Relaxed surfaces of SnInNi3S2 (P2/m)

Miller indices refer to the conventional cell with roughly a = 9.4 Å, b = 5.4 Å, c = 5.4 Å, beta = 125.3°. A slab's termination, or an adsorbate's site, needn't be the most stable one. Unless it was free, the lattice is the bulk crystal's, which may come from another functional.

A (001) slab with CO added as an adsorbate (1 C, 8 In, 24 Ni, 1 O, 16 S and 8 Sn atoms), relaxed in RPBE with the first 34 atoms held:
58
Lattice="9.6373 0 0 0 11.1197 0 0 0 23.4122" pbc="T T F"
In 1.679 2.74 5.669
Sn 6.372 5.568 6.028
S 7.998 2.77 6.644
S 3.244 5.574 6.654
S 7.991 8.342 6.656
S 3.229 11.118 6.673
Ni 2.407 1.372 8.218
Ni 9.614 2.796 8.174
Ni 2.454 4.186 8.216
Ni 7.243 4.171 8.178
Ni 4.803 5.555 8.239
Ni 7.209 6.956 8.18
Ni 9.553 8.315 8.224
Ni 4.744 0.013 8.29
Ni 7.266 1.443 8.259
In 4.833 2.76 8.327
Ni 2.455 6.894 8.264
In 4.793 8.37 8.262
Ni 7.238 9.668 8.254
Ni 2.405 9.803 8.258
Sn 9.617 11.107 8.308
Sn 0.021 5.567 8.365
S 6.43 0 9.64
S 1.587 2.791 9.632
S 1.576 8.338 9.61
S 6.443 5.556 9.689
In 8.049 2.779 10.449
Sn 3.198 0.004 10.455
Sn 3.226 5.564 10.458
In 8.012 8.339 10.463
S 9.619 11.116 11.223
S 4.848 2.778 11.302
S 9.631 5.56 11.273
S 4.837 8.351 11.28
Sn 6.392 0.004 12.546
In 1.619 2.794 12.639
Ni 8.789 4.105 12.643
Ni 1.707 5.541 12.603
Sn 6.488 5.621 12.565
Ni 8.823 7.025 12.646
In 1.611 8.308 12.557
Ni 3.957 1.314 12.653
Ni 8.793 1.403 12.699
Ni 4.049 6.874 12.672
Ni 6.451 8.385 12.738
Ni 3.957 9.724 12.701
Ni 8.831 9.732 12.731
Ni 1.61 11.103 12.679
Ni 6.353 2.804 13.022
Ni 4.124 4.095 13.028
S 8.173 2.78 14.29
S 3.135 5.636 14.271
S 8.067 8.338 14.264
S 3.159 11.096 14.254
C 5.07 3.175 14.424
Sn 0.024 0.022 14.879
In 4.767 8.302 15.25
O 4.975 2.995 15.583

A (001) slab with CO added as an adsorbate (1 C, 8 In, 24 Ni, 1 O, 16 S and 8 Sn atoms), relaxed in RPBE with the first 34 atoms held:
58
Lattice="9.6373 0 0 0 11.1197 0 0 0 23.4122" pbc="T T F"
In 1.679 2.74 5.669
Sn 6.372 5.568 6.028
S 7.998 2.77 6.644
S 3.244 5.574 6.654
S 7.991 8.342 6.656
S 3.229 11.118 6.673
Ni 2.407 1.372 8.218
Ni 9.614 2.796 8.174
Ni 2.454 4.186 8.216
Ni 7.243 4.171 8.178
Ni 4.803 5.555 8.239
Ni 7.209 6.956 8.18
Ni 9.553 8.315 8.224
Ni 4.744 0.013 8.29
Ni 7.266 1.443 8.259
In 4.833 2.76 8.327
Ni 2.455 6.894 8.264
In 4.793 8.37 8.262
Ni 7.238 9.668 8.254
Ni 2.405 9.803 8.258
Sn 9.617 11.107 8.308
Sn 0.021 5.567 8.365
S 6.43 0 9.64
S 1.587 2.791 9.632
S 1.576 8.338 9.61
S 6.443 5.556 9.689
In 8.049 2.779 10.449
Sn 3.198 0.004 10.455
Sn 3.226 5.564 10.458
In 8.012 8.339 10.463
S 9.619 11.116 11.223
S 4.848 2.778 11.302
S 9.631 5.56 11.273
S 4.837 8.351 11.28
Sn 6.412 0.007 12.507
Ni 3.981 1.326 12.645
In 1.644 2.786 12.643
Ni 3.977 4.24 12.645
Sn 6.395 5.55 12.584
In 1.601 8.34 12.579
Ni 8.857 1.428 12.709
Ni 6.534 2.783 12.668
Ni 3.974 6.932 12.681
Ni 6.479 8.33 12.71
Ni 8.82 9.707 12.716
Ni 3.978 9.753 12.694
Ni 1.612 11.118 12.677
Ni 8.884 4.219 12.918
Ni 1.54 5.566 12.922
Ni 8.863 6.897 12.905
C 0.028 5.556 14.231
S 3.181 0.014 14.255
S 8.021 2.705 14.29
S 3.293 5.554 14.278
S 8.016 8.407 14.301
Sn 0.032 0.017 14.876
In 4.747 8.318 15.255
O 0.009 5.569 15.419

A (001) slab (8 In, 24 Ni, 16 S and 8 Sn atoms), relaxed in RPBE with the first 34 atoms held:
56
Lattice="9.6373 0 0 0 11.1197 0 0 0 23.4122" pbc="T T F"
In 1.679 2.74 5.669
Sn 6.372 5.568 6.028
S 7.998 2.77 6.644
S 3.244 5.574 6.654
S 7.991 8.342 6.656
S 3.229 11.118 6.673
Ni 2.407 1.372 8.218
Ni 9.614 2.796 8.174
Ni 2.454 4.186 8.216
Ni 7.243 4.171 8.178
Ni 4.803 5.555 8.239
Ni 7.209 6.956 8.18
Ni 9.553 8.315 8.224
Ni 4.744 0.013 8.29
Ni 7.266 1.443 8.259
In 4.833 2.76 8.327
Ni 2.455 6.894 8.264
In 4.793 8.37 8.262
Ni 7.238 9.668 8.254
Ni 2.405 9.803 8.258
Sn 9.617 11.107 8.308
Sn 0.021 5.567 8.365
S 6.43 0 9.64
S 1.587 2.791 9.632
S 1.576 8.338 9.61
S 6.443 5.556 9.689
In 8.049 2.779 10.449
Sn 3.198 0.004 10.455
Sn 3.226 5.564 10.458
In 8.012 8.339 10.463
S 9.619 11.116 11.223
S 4.848 2.778 11.302
S 9.631 5.56 11.273
S 4.837 8.351 11.28
Sn 6.404 0.007 12.547
Ni 3.967 1.334 12.647
Sn 6.446 5.549 12.605
Ni 1.681 5.569 12.622
In 1.594 8.321 12.592
Ni 8.846 1.394 12.728
In 1.631 2.808 12.659
Ni 6.507 2.755 12.689
Ni 8.825 4.108 12.656
Ni 4.024 4.238 12.658
Ni 4.018 6.929 12.691
Ni 8.795 7.005 12.651
Ni 6.447 8.358 12.736
Ni 3.969 9.749 12.694
Ni 8.818 9.733 12.733
Ni 1.619 11.116 12.675
S 3.198 5.557 14.237
S 3.179 0.015 14.257
S 8.07 2.784 14.253
S 8.063 8.332 14.265
Sn 0.051 0.013 14.889
In 4.736 8.297 15.254
